Relaxed structures from a DFT study of an adlayer of CH3O on Si-terminated PtSi(011) (axes b < a < c)

They can include metastable forms and reference structures, such as a clean host or a free molecule. Learned potentials proposed many of the starting structures, and made any amorphous part.

A slab (C10H30O10Pt48Si48), relaxed in rev-vdW-DF2 with the first 48 atoms held:
146
Lattice="13.2958 0 0 -5.9615 11.8844 0 0 0 25" pbc="T T F"
Si 6.135 1.099 6
Si 12.101 1.52 6
Si 1.321 4.07 6
Si 7.286 4.491 6
Si -3.494 7.041 6
Si 2.472 7.462 6
Si 4.988 10.012 6
Si -2.342 10.433 6
Pt 3.877 0.831 6.859
Pt 8.06 2.352 6.859
Pt -0.938 3.802 6.859
Pt 3.245 5.323 6.859
Pt 7.544 6.773 6.859
Pt -1.569 8.294 6.859
Pt 2.729 9.744 6.859
Pt 6.912 11.265 6.859
Pt 10.164 0.376 7.21
Pt 1.167 1.826 7.21
Pt 5.35 3.347 7.21
Pt 9.648 4.797 7.21
Pt 0.535 6.318 7.21
Pt 4.834 7.768 7.21
Pt -4.279 9.289 7.21
Pt 0.019 10.739 7.21
Si 7.906 0.108 8.069
Si 10.422 2.658 8.069
Si 3.091 3.079 8.069
Si 5.607 5.629 8.069
Si -1.723 6.051 8.069
Si 0.793 8.601 8.069
Si 6.758 9.022 8.069
Si -4.021 11.572 8.069
Si 4.608 0.151 9.099
Si 7.124 2.701 9.099
Si -0.206 3.122 9.099
Si 2.31 5.672 9.099
Si 8.275 6.093 9.099
Si -2.505 8.643 9.099
Si 3.461 9.065 9.099
Si 5.977 11.615 9.099
Pt 0.567 0.984 9.958
Pt 4.866 2.433 9.958
Pt 9.049 3.955 9.958
Pt 0.051 5.405 9.958
Pt 4.234 6.926 9.958
Pt 8.533 8.376 9.958
Pt -0.58 9.897 9.958
Pt 3.719 11.347 9.958
Pt 11.159 1.95 10.199
Pt 2.109 3.446 10.248
Pt 1.53 7.892 10.199
Pt 5.776 9.388 10.248
Pt 6.96 0.476 10.319
Pt 6.355 4.913 10.263
Pt -2.668 6.418 10.319
Pt -3.274 10.855 10.263
Si 2.858 1.298 11.049
Si 6.525 7.24 11.049
Si -1.899 4.251 11.078
Si 4.103 4.609 11.059
Si 1.768 10.193 11.078
Si 7.77 10.552 11.059
Si 8.954 1.611 11.166
Si -0.675 7.553 11.166
Si -0.445 1.183 12.28
Si 5.511 1.586 12.26
Si 7.964 4.079 12.294
Si 3.222 7.126 12.28
Si 9.179 7.528 12.26
Si -1.665 10.021 12.294
Si 0.631 4.638 12.415
Si 4.298 10.58 12.415
Pt 10.556 0.973 12.947
Pt 0.927 6.915 12.947
Pt 1.55 2.377 13.008
Pt 9.96 5.237 12.975
Pt 5.218 8.319 13.008
Pt 0.331 11.179 12.975
Pt 3.554 0.378 13.122
Pt -1.196 3.317 13.096
Pt 5.641 3.897 13.056
Pt 2.987 4.835 13.132
Pt 7.221 6.32 13.122
Pt 2.471 9.26 13.096
Pt -3.988 9.839 13.056
Pt 6.655 10.777 13.132
Pt 7.797 1.837 13.262
Pt -1.832 7.779 13.262
Si 1.276 0.146 14.063
Si 3.759 2.69 14.083
Si 9.833 3.005 14.063
Si 4.943 6.088 14.064
Si 7.426 8.632 14.083
Si 0.203 8.948 14.063
Si 7.286 0.206 14.966
Si -2.343 6.148 14.966
O -1.036 5.375 15.616
O 2.632 11.318 15.615
O 1.019 0.292 15.69
O 3.863 2.515 15.718
O 9.911 3.251 15.706
O 4.686 6.234 15.69
O 7.53 8.458 15.718
O 0.28 9.193 15.706
H 8.17 5.369 15.828
H -1.46 11.315 15.83
H -0.488 1.725 15.918
H 3.188 7.678 15.915
H 5.672 3.508 16.106
H -3.951 9.439 16.108
O 6.249 0.528 16.2
O 9.915 6.47 16.201
H 1.179 2.296 16.262
H 4.857 8.236 16.268
C 0.488 1.443 16.35
C 4.16 7.387 16.351
H 10.104 1.335 16.519
H 0.483 7.277 16.517
C 4.726 3.239 16.603
C 8.395 9.179 16.603
C 9.604 2.296 16.716
C 8.74 5.804 16.666
C -0.022 8.235 16.715
C -0.887 11.747 16.668
H 8.515 2.128 16.779
H -1.11 8.062 16.777
H -1.25 3.797 16.943
H 4.226 4.158 16.936
C -0.915 4.845 16.931
H 2.414 9.742 16.944
H 7.901 10.104 16.93
C 2.754 10.787 16.929
H 4.438 0.597 17.175
H 0.148 4.887 17.216
H 8.101 6.539 17.17
H 3.818 10.825 17.212
H 0.357 1.181 17.411
H 9.014 5.003 17.369
H 4.023 7.124 17.411
H -0.612 10.944 17.367
H 4.946 2.593 17.465
H 8.607 8.536 17.468
H 9.956 2.702 17.677
H -1.514 5.42 17.656
H 0.328 8.642 17.676
H 2.16 11.366 17.657

A slab (C10H30O10Pt48Si48), relaxed in rev-vdW-DF2 with the first 48 atoms held:
146
Lattice="13.2958 0 0 -5.9615 11.8844 0 0 0 25" pbc="T T F"
Si 6.135 1.099 6
Si 12.101 1.52 6
Si 1.321 4.07 6
Si 7.286 4.491 6
Si -3.494 7.041 6
Si 2.472 7.462 6
Si 4.988 10.012 6
Si -2.342 10.433 6
Pt 3.877 0.831 6.859
Pt 8.06 2.352 6.859
Pt -0.938 3.802 6.859
Pt 3.245 5.323 6.859
Pt 7.544 6.773 6.859
Pt -1.569 8.294 6.859
Pt 2.729 9.744 6.859
Pt 6.912 11.265 6.859
Pt 10.164 0.376 7.21
Pt 1.167 1.826 7.21
Pt 5.35 3.347 7.21
Pt 9.648 4.797 7.21
Pt 0.535 6.318 7.21
Pt 4.834 7.768 7.21
Pt -4.279 9.289 7.21
Pt 0.019 10.739 7.21
Si 7.906 0.108 8.069
Si 10.422 2.658 8.069
Si 3.091 3.079 8.069
Si 5.607 5.629 8.069
Si -1.723 6.051 8.069
Si 0.793 8.601 8.069
Si 6.758 9.022 8.069
Si -4.021 11.572 8.069
Si 4.608 0.151 9.099
Si 7.124 2.701 9.099
Si -0.206 3.122 9.099
Si 2.31 5.672 9.099
Si 8.275 6.093 9.099
Si -2.505 8.643 9.099
Si 3.461 9.065 9.099
Si 5.977 11.615 9.099
Pt 0.567 0.984 9.958
Pt 4.866 2.433 9.958
Pt 9.049 3.955 9.958
Pt 0.051 5.405 9.958
Pt 4.234 6.926 9.958
Pt 8.533 8.376 9.958
Pt -0.58 9.897 9.958
Pt 3.719 11.347 9.958
Pt 6.946 0.459 10.23
Pt 6.377 4.917 10.241
Pt -2.685 6.41 10.221
Pt 5.786 9.361 10.249
Pt 2.118 3.443 10.276
Pt 1.555 7.918 10.309
Pt -3.27 10.869 10.277
Pt 11.17 1.969 10.352
Si 2.847 1.302 11.078
Si 8.911 1.675 11.11
Si -2.021 4.284 11.142
Si 4.125 4.623 11.057
Si 6.529 7.216 11.057
Si -0.698 7.582 11.084
Si 1.734 10.22 11.127
Si 7.775 10.564 11.058
Si 4.371 10.494 12.221
Si -0.476 1.212 12.271
Si 5.525 1.584 12.254
Si 0.663 4.584 12.302
Si 3.174 7.139 12.294
Si 9.169 7.58 12.29
Si -1.657 10.105 12.267
Si 8.127 4.115 12.467
Pt 0.331 11.206 12.884
Pt 5.672 3.918 12.991
Pt 10.028 5.458 12.973
Pt 5.193 8.291 13.016
Pt 10.444 0.887 13.119
Pt 7.765 1.876 13.082
Pt 1.517 2.371 13.093
Pt 2.98 4.851 13.132
Pt 7.22 6.319 13.136
Pt 0.843 6.878 13.128
Pt -3.975 9.871 13.076
Pt 6.664 10.799 13.128
Pt 3.547 0.407 13.156
Pt -1.264 3.396 13.212
Pt -1.804 7.87 13.155
Pt 2.468 9.347 13.255
Si 1.275 0.136 14.112
Si 3.799 2.718 14.066
Si -1.134 5.689 14.136
Si 4.968 6.048 14.065
Si 7.421 8.627 14.087
Si 0.199 9.086 14.118
Si 3.188 11.311 14.555
Si 10.666 2.444 14.941
O 7.9 0.076 15.467
O 9.262 3.014 15.596
O 1.005 0.082 15.736
O 4.055 2.562 15.696
O 4.823 6.157 15.706
O 7.539 8.404 15.713
O -0.111 9.25 15.737
O 4.314 10.809 15.675
H 6.104 2.124 15.793
H 8.546 4.942 15.841
O -1.091 5.602 15.79
H 4.674 8.777 15.941
H -2.076 9.953 15.918
H -0.806 11.206 16.02
H 2.862 6.796 16.061
H -3.747 7.953 16.103
O 11.641 1.995 16.19
H 0.745 4.678 16.194
C 5.326 2.674 16.347
C -1.061 10.167 16.29
H 0.931 2.061 16.407
H 5.628 3.731 16.427
C 9.087 4.174 16.418
H 3.2 5.079 16.459
C 3.615 6.1 16.466
C 8.707 8.527 16.527
C 4.227 9.63 16.477
C 0.076 5.458 16.597
H -4.302 9.585 16.621
C 1.33 1.08 16.707
H 10.05 4.596 16.748
H 0.621 6.415 16.651
H 3.183 9.383 16.739
H 2.421 1.157 16.83
C 7.935 0.322 16.875
H 7.919 1.407 17.051
H 8.485 3.892 17.297
H 1.087 11.744 17.334
H 2.879 11.787 17.336
H 5.219 2.241 17.354
H 4.803 9.807 17.398
H -1.038 10.049 17.383
C 11.301 1.692 17.537
H 3.862 6.389 17.499
H 8.457 8.123 17.519
H -0.25 5.169 17.607
H 11.376 0.603 17.686
H 0.867 0.773 17.655
H 10.282 2.022 17.79
H 12.016 2.2 18.203

A slab (C10H30O10Pt48Si48), relaxed in rev-vdW-DF2 with the first 48 atoms held:
146
Lattice="13.2958 0 0 -5.9615 11.8844 0 0 0 25" pbc="T T F"
Si 6.135 1.099 6
Si 12.101 1.52 6
Si 1.321 4.07 6
Si 7.286 4.491 6
Si -3.494 7.041 6
Si 2.472 7.462 6
Si 4.988 10.012 6
Si -2.342 10.433 6
Pt 3.877 0.831 6.859
Pt 8.06 2.352 6.859
Pt -0.938 3.802 6.859
Pt 3.245 5.323 6.859
Pt 7.544 6.773 6.859
Pt -1.569 8.294 6.859
Pt 2.729 9.744 6.859
Pt 6.912 11.265 6.859
Pt 10.164 0.376 7.21
Pt 1.167 1.826 7.21
Pt 5.35 3.347 7.21
Pt 9.648 4.797 7.21
Pt 0.535 6.318 7.21
Pt 4.834 7.768 7.21
Pt -4.279 9.289 7.21
Pt 0.019 10.739 7.21
Si 7.906 0.108 8.069
Si 10.422 2.658 8.069
Si 3.091 3.079 8.069
Si 5.607 5.629 8.069
Si -1.723 6.051 8.069
Si 0.793 8.601 8.069
Si 6.758 9.022 8.069
Si -4.021 11.572 8.069
Si 4.608 0.151 9.099
Si 7.124 2.701 9.099
Si -0.206 3.122 9.099
Si 2.31 5.672 9.099
Si 8.275 6.093 9.099
Si -2.505 8.643 9.099
Si 3.461 9.065 9.099
Si 5.977 11.615 9.099
Pt 0.567 0.984 9.958
Pt 4.866 2.433 9.958
Pt 9.049 3.955 9.958
Pt 0.051 5.405 9.958
Pt 4.234 6.926 9.958
Pt 8.533 8.376 9.958
Pt -0.58 9.897 9.958
Pt 3.719 11.347 9.958
Pt 6.94 0.459 10.24
Pt -2.678 6.409 10.231
Pt 5.787 9.362 10.248
Pt 2.12 3.442 10.279
Pt 6.377 4.916 10.27
Pt 1.554 7.918 10.297
Pt -3.263 10.87 10.283
Pt 11.157 1.976 10.366
Si 7.779 10.566 11.044
Si 2.852 1.303 11.085
Si 8.888 1.676 11.133
Si 4.128 4.619 11.076
Si 6.527 7.221 11.06
Si -0.697 7.585 11.086
Si 1.741 10.219 11.121
Si -2.008 4.283 11.166
Si 5.564 1.601 12.246
Si 4.362 10.501 12.222
Si -0.474 1.215 12.266
Si 0.668 4.568 12.309
Si 3.179 7.131 12.287
Si 9.174 7.571 12.289
Si -1.674 10.096 12.253
Si 8.098 4.161 12.383
Pt 0.292 11.188 12.865
Pt 10.026 5.455 12.982
Pt 5.18 8.308 13.014
Pt 10.443 0.883 13.13
Pt 1.524 2.36 13.089
Pt 5.669 3.921 13.054
Pt 7.208 6.335 13.146
Pt 0.855 6.873 13.087
Pt -3.977 9.864 13.075
Pt 6.663 10.799 13.111
Pt 3.564 0.411 13.165
Pt 7.813 1.974 13.151
Pt 2.987 4.841 13.154
Pt -1.788 7.872 13.177
Pt -1.26 3.393 13.258
Pt 2.458 9.358 13.261
Si 1.281 0.129 14.103
Si 3.814 2.697 14.098
Si -1.119 5.69 14.147
Si 4.953 6.083 14.089
Si 7.418 8.629 14.078
Si 0.21 9.063 14.137
Si 3.11 11.353 14.533
O 7.752 0.398 15.03
Si 10.654 2.427 14.965
O 9.251 3.037 15.588
O 0.982 0.071 15.724
O 4.037 2.421 15.715
O 4.734 6.262 15.713
O 7.499 8.449 15.716
O -0.956 5.709 15.8
H 3.246 7.745 15.817
O 0.041 9.268 15.768
H 8.363 4.875 15.894
H 5.029 9.336 15.874
H 0.984 4.931 15.989
H -1.875 10.084 16.002
H 5.837 10.927 16.015
O 3.748 10.983 16.01
H 6.009 0.542 16.111
H 9.414 7.719 16.132
H 5.835 3.41 16.153
C 7.084 0.413 16.301
O 11.526 1.878 16.263
H 1.119 2.075 16.317
C 4.969 10.329 16.341
C 9.077 4.203 16.398
C 3.631 6.88 16.382
H 10.022 4.749 16.548
C 0.025 4.97 16.534
H 2.811 6.156 16.511
C 8.678 8.445 16.518
H -4.164 9.449 16.535
C -1.183 9.38 16.494
C 4.872 3.146 16.621
H -1.665 8.393 16.577
C 1.295 1.061 16.706
H -0.322 3.939 16.706
H 1.298 11.353 16.833
H 7.468 1.26 16.89
H 4.376 4.073 16.943
H 2.351 0.973 17.005
H 8.667 3.903 17.377
H 3.985 7.215 17.367
H 4.995 10.213 17.436
H 5.051 2.502 17.494
H 0.177 5.479 17.497
H 8.383 8.157 17.537
H -0.94 9.753 17.5
H 0.644 0.885 17.573
H 9.962 1.468 17.601
C 11.034 1.715 17.593
H 11.589 0.892 18.064
H 11.199 2.637 18.176

A slab (C12H36O12Pt48Si48), relaxed in rev-vdW-DF2 with the first 48 atoms held:
156
Lattice="13.2958 0 0 -5.9615 11.8844 0 0 0 25" pbc="T T F"
Si 6.135 1.099 6
Si 12.101 1.52 6
Si 1.321 4.07 6
Si 7.286 4.491 6
Si -3.494 7.041 6
Si 2.472 7.462 6
Si 4.988 10.012 6
Si -2.342 10.433 6
Pt 3.877 0.831 6.859
Pt 8.06 2.352 6.859
Pt -0.938 3.802 6.859
Pt 3.245 5.323 6.859
Pt 7.544 6.773 6.859
Pt -1.569 8.294 6.859
Pt 2.729 9.744 6.859
Pt 6.912 11.265 6.859
Pt 10.164 0.376 7.21
Pt 1.167 1.826 7.21
Pt 5.35 3.347 7.21
Pt 9.648 4.797 7.21
Pt 0.535 6.318 7.21
Pt 4.834 7.768 7.21
Pt -4.279 9.289 7.21
Pt 0.019 10.739 7.21
Si 7.906 0.108 8.069
Si 10.422 2.658 8.069
Si 3.091 3.079 8.069
Si 5.607 5.629 8.069
Si -1.723 6.051 8.069
Si 0.793 8.601 8.069
Si 6.758 9.022 8.069
Si -4.021 11.572 8.069
Si 4.608 0.151 9.099
Si 7.124 2.701 9.099
Si -0.206 3.122 9.099
Si 2.31 5.672 9.099
Si 8.275 6.093 9.099
Si -2.505 8.643 9.099
Si 3.461 9.065 9.099
Si 5.977 11.615 9.099
Pt 0.567 0.984 9.958
Pt 4.866 2.433 9.958
Pt 9.049 3.955 9.958
Pt 0.051 5.405 9.958
Pt 4.234 6.926 9.958
Pt 8.533 8.376 9.958
Pt -0.58 9.897 9.958
Pt 3.719 11.347 9.958
Pt 11.159 1.945 10.197
Pt 6.345 4.916 10.197
Pt 1.531 7.887 10.197
Pt -3.284 10.858 10.197
Pt 6.946 0.485 10.303
Pt 2.132 3.457 10.303
Pt -2.683 6.428 10.303
Pt 5.799 9.399 10.303
Si 2.904 1.288 11.078
Si 8.951 1.6 11.132
Si -1.91 4.259 11.078
Si 4.136 4.571 11.132
Si 6.572 7.23 11.078
Si -0.678 7.542 11.132
Si 1.757 10.201 11.078
Si 7.803 10.513 11.132
Si -0.51 1.12 12.297
Si 7.971 4.091 12.297
Si 3.157 7.062 12.297
Si -1.658 10.033 12.297
Si 5.42 1.634 12.352
Si 0.605 4.605 12.353
Si 9.087 7.576 12.353
Si 4.273 10.547 12.352
Pt 10.503 0.943 12.961
Pt 1.487 2.283 12.954
Pt 5.689 3.914 12.962
Pt 9.969 5.254 12.954
Pt 0.874 6.885 12.963
Pt 5.155 8.225 12.954
Pt -3.94 9.856 12.963
Pt 0.34 11.196 12.953
Pt 3.575 0.332 13.095
Pt -1.239 3.303 13.095
Pt 7.243 6.274 13.096
Pt 2.428 9.245 13.096
Pt 7.776 1.822 13.19
Pt 2.962 4.793 13.19
Pt -1.853 7.764 13.191
Pt 6.629 10.736 13.191
Si 1.297 0.046 14.053
Si 9.778 3.017 14.052
Si 4.964 5.988 14.052
Si 0.149 8.96 14.053
Si 7.407 0.156 14.883
Si 2.595 3.127 14.883
Si -2.221 6.098 14.883
Si 6.261 9.069 14.883
O 3.839 2.31 15.596
O -0.978 5.279 15.596
O 7.505 8.251 15.596
O 2.688 11.22 15.595
O 1.2 0.282 15.7
O 9.681 3.253 15.699
O 4.866 6.225 15.699
O 0.053 9.196 15.7
H 10.46 0.276 15.948
H -3.981 9.194 15.95
H 5.645 3.259 15.951
H 0.831 6.223 15.952
O 6.393 0.578 16.121
H -0.387 1.605 16.054
H 7.678 2.832 16.134
O 1.579 3.548 16.12
H 8.092 4.573 16.056
H 2.863 5.807 16.133
O -3.235 6.519 16.121
H 3.28 7.548 16.054
H -1.95 8.775 16.136
O 5.246 9.489 16.12
H -1.537 10.516 16.057
H 6.531 11.75 16.134
C -0.024 0.608 16.363
C 8.457 3.576 16.363
C 3.643 6.55 16.362
C -1.171 9.519 16.365
C 9.535 0.025 16.485
C 4.721 3.001 16.488
C -0.095 5.971 16.488
C 8.389 8.942 16.487
H 9.096 0.961 16.867
H 4.277 3.934 16.873
H -0.536 6.905 16.87
H 7.949 9.877 16.869
H 4.953 2.341 17.333
H 0.133 5.311 17.335
H 8.618 8.282 17.334
H 3.801 11.25 17.332
H 0.172 0.609 17.446
H 8.653 3.576 17.446
H 3.838 6.551 17.445
H -0.974 9.52 17.447
C 6.501 0.175 17.481
C 1.686 3.148 17.481
C 10.166 6.116 17.481
C 5.354 9.088 17.481
H 2.215 2.187 17.581
H 10.692 5.154 17.579
H 5.881 8.126 17.58
H 1.063 11.096 17.578
H 5.485 0.077 17.892
H 0.67 3.046 17.89
H 9.15 6.017 17.89
H 4.338 8.988 17.891
H 7.043 0.941 18.062
H 2.224 3.917 18.061
H -2.589 6.883 18.063
H 5.894 9.856 18.061

A slab (C12H36O12Pt48Si48), relaxed in rev-vdW-DF2 with the first 48 atoms held:
156
Lattice="13.2958 0 0 -5.9615 11.8844 0 0 0 25" pbc="T T F"
Si 6.135 1.099 6
Si 12.101 1.52 6
Si 1.321 4.07 6
Si 7.286 4.491 6
Si -3.494 7.041 6
Si 2.472 7.462 6
Si 4.988 10.012 6
Si -2.342 10.433 6
Pt 3.877 0.831 6.859
Pt 8.06 2.352 6.859
Pt -0.938 3.802 6.859
Pt 3.245 5.323 6.859
Pt 7.544 6.773 6.859
Pt -1.569 8.294 6.859
Pt 2.729 9.744 6.859
Pt 6.912 11.265 6.859
Pt 10.164 0.376 7.21
Pt 1.167 1.826 7.21
Pt 5.35 3.347 7.21
Pt 9.648 4.797 7.21
Pt 0.535 6.318 7.21
Pt 4.834 7.768 7.21
Pt -4.279 9.289 7.21
Pt 0.019 10.739 7.21
Si 7.906 0.108 8.069
Si 10.422 2.658 8.069
Si 3.091 3.079 8.069
Si 5.607 5.629 8.069
Si -1.723 6.051 8.069
Si 0.793 8.601 8.069
Si 6.758 9.022 8.069
Si -4.021 11.572 8.069
Si 4.608 0.151 9.099
Si 7.124 2.701 9.099
Si -0.206 3.122 9.099
Si 2.31 5.672 9.099
Si 8.275 6.093 9.099
Si -2.505 8.643 9.099
Si 3.461 9.065 9.099
Si 5.977 11.615 9.099
Pt 0.567 0.984 9.958
Pt 4.866 2.433 9.958
Pt 9.049 3.955 9.958
Pt 0.051 5.405 9.958
Pt 4.234 6.926 9.958
Pt 8.533 8.376 9.958
Pt -0.58 9.897 9.958
Pt 3.719 11.347 9.958
Pt 6.366 4.967 10.216
Pt 6.923 0.487 10.287
Pt 11.167 1.94 10.265
Pt -2.688 6.394 10.275
Pt 1.544 7.899 10.261
Pt -3.285 10.866 10.276
Pt 2.154 3.443 10.366
Pt 5.824 9.398 10.362
Si -0.701 7.6 11.049
Si 2.894 1.287 11.121
Si 8.922 1.645 11.079
Si -1.943 4.253 11.068
Si 1.711 10.226 11.062
Si 4.137 4.64 11.154
Si 6.53 7.222 11.158
Si 7.798 10.569 11.182
Si -0.469 1.236 12.21
Si 3.132 7.091 12.187
Si 9.221 7.478 12.195
Si 8.059 4.162 12.265
Si 0.728 4.56 12.27
Si -1.63 10.108 12.257
Si 4.423 10.469 12.273
Si 5.491 1.623 12.445
Pt 5.779 3.909 12.772
Pt 10.492 0.902 13.04
Pt 0.836 6.875 13.001
Pt 5.072 8.127 12.996
Pt -4.012 9.716 12.984
Pt 3.623 0.362 13.097
Pt 1.549 2.356 13.133
Pt 10.027 5.31 13.077
Pt -1.809 7.809 13.137
Pt 2.423 9.302 13.128
Pt 0.395 11.257 13.091
Pt 7.834 1.838 13.184
Pt -1.248 3.373 13.162
Pt 3.066 4.918 13.292
Pt 7.355 6.502 13.265
Pt 6.79 11.023 13.294
Si 9.753 3.076 14.107
Si -0.998 5.668 14.104
Si 0.146 9.024 14.07
Si 2.666 11.579 14.09
Si 7.994 8.478 14.543
Si 0.835 0.658 14.621
Si 4.539 6.349 14.552
Si 2.911 3.251 14.952
O 6.051 5.871 15.164
O 6.764 9.473 15.15
O 4.341 2.662 15.526
O -3.883 11.839 15.507
O 9.56 3.329 15.739
O -0.69 5.678 15.722
O -0.033 9.026 15.718
O 3.033 11.415 15.706
H 11.258 0.497 15.763
O -0.12 1.329 15.798
H -2.013 9.718 15.798
H 4.825 0.693 15.907
H 6.41 3.965 15.901
H 9.342 6.037 15.886
H 1.769 6.561 15.948
H 2.439 8.214 15.885
O 3.862 6.705 16.026
H -2.721 7.311 16.023
O 8.601 7.994 16.009
H 7.868 2.177 16.17
H 4.992 9.763 16.163
O 1.963 3.554 16.271
C 6.335 4.998 16.265
C 2.57 7.215 16.329
C 5.951 9.251 16.321
H -0.502 3.729 16.445
C 9.569 7.01 16.351
C -1.133 9.56 16.445
C 12.008 0.888 16.468
C 4.61 1.625 16.455
H 5.777 8.179 16.474
H 1.165 11.705 16.606
C 8.766 2.591 16.66
C -0.967 4.688 16.717
H 7.289 5.32 16.703
H -2.051 4.553 16.839
H 1.88 10.082 16.829
H -4.539 10.338 16.812
C 2.109 11.155 16.761
C -4.069 11.333 16.835
H -0.846 10.524 16.897
H 11.58 1.755 16.992
H 5.5 1.912 17.042
H 5.535 5.078 17.015
H 3.77 1.452 17.145
H 9.348 1.759 17.084
H 12.247 0.106 17.21
H -1.398 8.854 17.247
H 6.464 9.669 17.201
H -3.079 11.24 17.303
H 1.282 0.143 17.432
H 9.559 6.907 17.448
H 2.493 7.294 17.426
H 8.461 3.272 17.469
C 2.365 3.777 17.614
H 3.46 3.846 17.716
H -0.529 5.05 17.66
H 2.572 11.492 17.701
H 1.923 4.723 17.962
H 1.994 2.957 18.251

A slab (C12H36O12Pt48Si48), relaxed in rev-vdW-DF2 with the first 48 atoms held:
156
Lattice="13.2958 0 0 -5.9615 11.8844 0 0 0 25" pbc="T T F"
Si 6.135 1.099 6
Si 12.101 1.52 6
Si 1.321 4.07 6
Si 7.286 4.491 6
Si -3.494 7.041 6
Si 2.472 7.462 6
Si 4.988 10.012 6
Si -2.342 10.433 6
Pt 3.877 0.831 6.859
Pt 8.06 2.352 6.859
Pt -0.938 3.802 6.859
Pt 3.245 5.323 6.859
Pt 7.544 6.773 6.859
Pt -1.569 8.294 6.859
Pt 2.729 9.744 6.859
Pt 6.912 11.265 6.859
Pt 10.164 0.376 7.21
Pt 1.167 1.826 7.21
Pt 5.35 3.347 7.21
Pt 9.648 4.797 7.21
Pt 0.535 6.318 7.21
Pt 4.834 7.768 7.21
Pt -4.279 9.289 7.21
Pt 0.019 10.739 7.21
Si 7.906 0.108 8.069
Si 10.422 2.658 8.069
Si 3.091 3.079 8.069
Si 5.607 5.629 8.069
Si -1.723 6.051 8.069
Si 0.793 8.601 8.069
Si 6.758 9.022 8.069
Si -4.021 11.572 8.069
Si 4.608 0.151 9.099
Si 7.124 2.701 9.099
Si -0.206 3.122 9.099
Si 2.31 5.672 9.099
Si 8.275 6.093 9.099
Si -2.505 8.643 9.099
Si 3.461 9.065 9.099
Si 5.977 11.615 9.099
Pt 0.567 0.984 9.958
Pt 4.866 2.433 9.958
Pt 9.049 3.955 9.958
Pt 0.051 5.405 9.958
Pt 4.234 6.926 9.958
Pt 8.533 8.376 9.958
Pt -0.58 9.897 9.958
Pt 3.719 11.347 9.958
Pt 6.35 4.966 10.23
Pt 6.925 0.487 10.283
Pt 11.171 1.934 10.254
Pt -2.687 6.4 10.269
Pt 1.545 7.89 10.278
Pt 5.822 9.401 10.339
Pt -3.286 10.86 10.283
Pt 2.16 3.439 10.364
Si -1.938 4.253 11.042
Si 1.72 10.221 11.048
Si 2.902 1.278 11.13
Si 8.931 1.648 11.069
Si -0.695 7.596 11.067
Si 4.117 4.648 11.203
Si 6.525 7.226 11.155
Si 7.791 10.57 11.171
Si -0.457 1.244 12.23
Si 3.142 7.086 12.223
Si 9.233 7.477 12.18
Si -1.659 10.146 12.244
Si 5.503 1.636 12.332
Si 8.03 4.185 12.253
Si 0.751 4.578 12.284
Si 4.432 10.476 12.29
Pt 5.756 3.899 12.816
Pt 10.499 0.911 13.038
Pt 10.024 5.32 13.036
Pt 5.103 8.159 12.989
Pt -4.018 9.686 12.979
Pt 0.383 11.275 13.037
Pt 3.662 0.445 13.147
Pt 1.558 2.373 13.141
Pt -1.25 3.38 13.124
Pt 0.837 6.875 13.075
Pt 2.418 9.305 13.119
Pt 7.836 1.865 13.162
Pt -1.794 7.836 13.154
Pt 7.365 6.52 13.267
Pt 6.812 11.008 13.296
Pt 3.091 4.947 13.403
Si 9.75 3.106 14.09
Si -1.027 5.653 14.098
Si 0.131 9.088 14.082
Si 2.617 11.605 14.051
Si 0.985 0.557 14.558
Si 4.61 6.392 14.578
Si 8.017 8.465 14.585
Si 2.682 3.371 15.114
O 6.065 5.706 15.136
O -3.561 11.731 15.134
O 6.809 9.371 15.344
H 5.11 1.165 15.434
H 5.718 2.833 15.366
O 9.611 3.367 15.722
O -0.999 5.324 15.706
O -0.196 9.11 15.71
H 4.219 9.965 15.74
O 2.736 11.44 15.697
H 11.533 1.329 15.751
H -2.528 7.608 15.838
H 1.992 6.67 15.917
O 0.255 0.869 16.013
C 5.095 2.138 15.954
H -0.689 2.737 16.007
H 9.789 6.114 15.95
O 4.054 6.95 16.044
O 8.719 7.904 15.969
H 2.527 8.366 15.957
O 3.77 2.615 16.094
H -2.722 10.174 16.19
C 12.42 1.69 16.295
H 7.998 2.151 16.286
O 1.556 3.753 16.268
C -3.426 7.157 16.295
C 3.823 10.793 16.349
H 0.074 11.114 16.26
C 2.73 7.358 16.355
C -3.276 11.102 16.389
H 7.417 4.928 16.457
C 6.466 5.475 16.495
H 4.633 11.512 16.538
C 8.919 2.593 16.698
H -0.483 7.104 16.686
C 0.098 10.102 16.692
C -0.507 6.017 16.849
C 6.596 9.476 16.764
H -4.207 10.875 16.926
H 5.519 2.021 16.966
H 5.702 4.874 17.012
H 6.608 6.427 17.025
H 5.694 8.907 17.034
H 6.47 10.538 17.01
H -2.664 11.789 16.995
H 9.558 1.778 17.07
H 0.503 5.661 17.081
H 1.097 9.929 17.119
H 7.456 9.074 17.314
H 3.467 10.394 17.312
H 12.236 1.637 17.381
H -3.319 7.177 17.392
H 8.666 3.259 17.537
H 2.628 7.367 17.452
H -0.655 10.02 17.489
C 1.632 3.358 17.638
H 1.725 2.266 17.732
H -1.177 5.782 17.691
H 0.703 3.682 18.13
H 2.493 3.831 18.138
